Relaxed surfaces of Zr6Rh7Ga16 (Fm-3m)

Miller indices refer to the conventional cell with roughly a = 12.4 Å. A slab's termination, or an adsorbate's site, needn't be the most stable one. Unless it was free, the lattice is the bulk crystal's, which may come from another functional.

A (110) slab with CO added as an adsorbate (1 C, 32 Ga, 1 O, 14 Rh and 12 Zr atoms), relaxed in RPBE with the first 29 atoms held:
60
Lattice="8.8398 0 0 0 12.5013 0 0 0 22.1771" pbc="T T F"
Ga 0 4.321 6.135
Ga 0 8.18 6.135
Ga 0 1.645 6.556
Ga 0 10.857 6.556
Zr 2.314 0 6.672
Zr 6.526 0 6.672
Ga 4.42 1.876 6.832
Ga 4.42 4.634 6.757
Ga 4.42 7.867 6.757
Ga 4.42 10.625 6.832
Rh 2.156 3.099 6.886
Rh 6.684 3.099 6.886
Rh 2.156 9.402 6.886
Rh 6.684 9.402 6.886
Zr 1.738 6.251 7.279
Zr 7.102 6.251 7.279
Rh 0 0 9.007
Rh 4.42 0 9.007
Ga 2.166 1.532 9.007
Ga 6.674 1.532 9.007
Zr 0 3.798 9.007
Ga 2.757 4.301 9.007
Ga 6.083 4.301 9.007
Rh 4.42 6.251 9.007
Ga 2.757 8.2 9.007
Ga 6.083 8.2 9.007
Zr 0 8.703 9.007
Ga 2.166 10.97 9.007
Ga 6.674 10.97 9.007
Ga 4.425 1.941 10.537
Ga 4.403 10.56 10.552
Zr 7.143 6.248 10.74
Zr 1.692 6.254 10.742
Ga 8.816 1.544 11.1
Ga 8.805 10.987 11.078
Rh 2.221 3.015 11.159
Rh 6.607 3.022 11.174
Ga 4.413 4.715 11.235
Ga 4.413 7.788 11.231
Rh 2.219 9.51 11.189
Rh 6.597 9.497 11.158
Zr 2.596 0.051 11.74
Ga 0.002 4.218 11.836
Ga 8.818 8.273 11.824
Zr 6.123 12.485 11.834
Rh 8.831 0.02 13.21
Rh 4.425 6.258 13.224
Zr 4.382 2.468 13.254
Rh 0.016 6.242 13.31
Zr 4.481 10.066 13.327
C 4.496 12.493 13.297
Ga 2.295 4.701 13.489
Ga 6.525 4.707 13.481
Ga 2.302 7.761 13.526
Ga 6.558 7.793 13.495
Ga 1.295 10.314 13.541
Ga 1.544 2.037 13.618
Ga 7.324 2.065 13.615
Ga 7.293 10.463 13.627
O 3.879 11.826 14.296

A (110) slab (32 Ga, 14 Rh and 12 Zr atoms), relaxed in RPBE with the first 29 atoms held:
58
Lattice="8.8398 0 0 0 12.5013 0 0 0 22.1771" pbc="T T F"
Ga 0 4.321 6.135
Ga 0 8.18 6.135
Ga 0 1.645 6.556
Ga 0 10.857 6.556
Zr 2.314 0 6.672
Zr 6.526 0 6.672
Ga 4.42 1.876 6.832
Ga 4.42 4.634 6.757
Ga 4.42 7.867 6.757
Ga 4.42 10.625 6.832
Rh 2.156 3.099 6.886
Rh 6.684 3.099 6.886
Rh 2.156 9.402 6.886
Rh 6.684 9.402 6.886
Zr 1.738 6.251 7.279
Zr 7.102 6.251 7.279
Rh 0 0 9.007
Rh 4.42 0 9.007
Ga 2.166 1.532 9.007
Ga 6.674 1.532 9.007
Zr 0 3.798 9.007
Ga 2.757 4.301 9.007
Ga 6.083 4.301 9.007
Rh 4.42 6.251 9.007
Ga 2.757 8.2 9.007
Ga 6.083 8.2 9.007
Zr 0 8.703 9.007
Ga 2.166 10.97 9.007
Ga 6.674 10.97 9.007
Ga 4.416 1.833 10.714
Zr 1.664 6.251 10.72
Zr 7.159 6.251 10.731
Ga 4.413 10.664 10.709
Ga 8.821 1.591 11.102
Rh 2.207 3.047 11.144
Rh 2.205 9.454 11.142
Ga 8.822 10.909 11.099
Rh 6.614 3.064 11.154
Ga 4.412 4.74 11.184
Ga 4.411 7.758 11.19
Rh 6.613 9.437 11.151
Zr 2.463 -0.001 11.626
Zr 6.346 12.495 11.649
Ga 8.838 4.222 11.846
Ga 8.836 8.28 11.854
Rh 0.017 0.003 13.22
Rh 4.431 6.24 13.211
Zr 4.437 2.785 13.301
Rh 0.017 6.247 13.315
Zr 4.441 9.725 13.3
Ga 2.272 4.75 13.514
Ga 6.588 4.747 13.521
Ga 2.282 7.748 13.518
Ga 6.579 7.75 13.521
Ga 1.641 2.026 13.593
Ga 7.209 2.013 13.595
Ga 1.629 10.463 13.583
Ga 7.222 10.474 13.591
